Relaxed structures from a DFT study of gaseous AlMe2(NEt2); name: (diethylamido)dimethylaluminium

They can include metastable forms and fragments. An ion may have rearranged or come apart. Learned potentials proposed many of the starting structures.

The neutral form of AlMe2(NEt2) (1 Al, 6 C, 16 H and 1 N atoms, singlet), relaxed in ωB97X-D3(BJ):
24
pbc="F F F"
Al -0.68 0.668 1.105
C -1.737 -0.435 2.325
H -2.418 -1.113 1.782
H -2.349 0.172 3.012
H -1.088 -1.076 2.948
C -0.473 2.606 1.263
H -0.871 2.992 2.216
H 0.584 2.915 1.194
H -1.007 3.133 0.452
C 2.475 0.449 -0.951
C 0.972 0.572 -1.209
N 0.15 -0.147 -0.242
C 0.061 -1.586 -0.465
C -0.921 -1.976 -1.573
H 2.73 0.87 0.035
H 2.803 -0.602 -0.962
H 3.054 0.989 -1.718
H 0.692 1.638 -1.185
H 0.746 0.228 -2.236
H -0.254 -2.069 0.475
H 1.059 -2.002 -0.695
H -0.65 -1.512 -2.535
H -0.939 -3.068 -1.72
H -1.94 -1.645 -1.316

The cation of AlMe2(NEt2) (1 Al, 6 C, 16 H and 1 N atoms, charge +1, doublet), relaxed in ωB97X-D3(BJ):
24
pbc="F F F"
Al 0.357 1.02 -0.131
C -0.257 2.182 1.275
H -0.956 1.696 1.974
H -0.76 3.069 0.854
H 0.598 2.557 1.863
C 1.437 1.206 -1.713
H 2.404 1.678 -1.47
H 0.939 1.871 -2.441
H 1.643 0.251 -2.22
C -2.161 -0.08 -1.265
C -1.555 -1.202 -0.435
N -0.278 -0.8 0.103
C 0.526 -1.764 0.815
C 1.75 -1.093 1.421
H -2.312 0.829 -0.655
H -1.529 0.158 -2.137
H -3.15 -0.364 -1.65
H -2.205 -1.48 0.418
H -1.418 -2.131 -1.02
H 0.806 -2.561 0.098
H -0.104 -2.258 1.578
H 2.376 -0.627 0.638
H 2.388 -1.825 1.934
H 1.461 -0.334 2.166

The anion of AlMe2(NEt2) (1 Al, 6 C, 16 H and 1 N atoms, charge -1, doublet), relaxed in ωB97X-D3(BJ):
24
pbc="F F F"
Al 0.295 0.458 1.494
C -1.23 -0.261 2.581
H -2.189 0.124 2.177
H -1.16 0.054 3.637
H -1.286 -1.365 2.574
C 0.351 2.462 1.43
H 0.342 2.883 2.452
H 1.246 2.862 0.922
H -0.54 2.856 0.9
C 2.13 0.266 -1.75
C 0.656 0.521 -1.394
N 0.186 -0.203 -0.236
C -0.136 -1.589 -0.485
C -1.552 -1.8 -1.041
H 2.774 0.563 -0.908
H 2.315 -0.803 -1.946
H 2.434 0.834 -2.649
H 0.528 1.603 -1.212
H 0.032 0.295 -2.287
H -0.045 -2.157 0.46
H 0.594 -2.063 -1.178
H -1.696 -1.243 -1.983
H -1.757 -2.868 -1.243
H -2.294 -1.43 -0.316
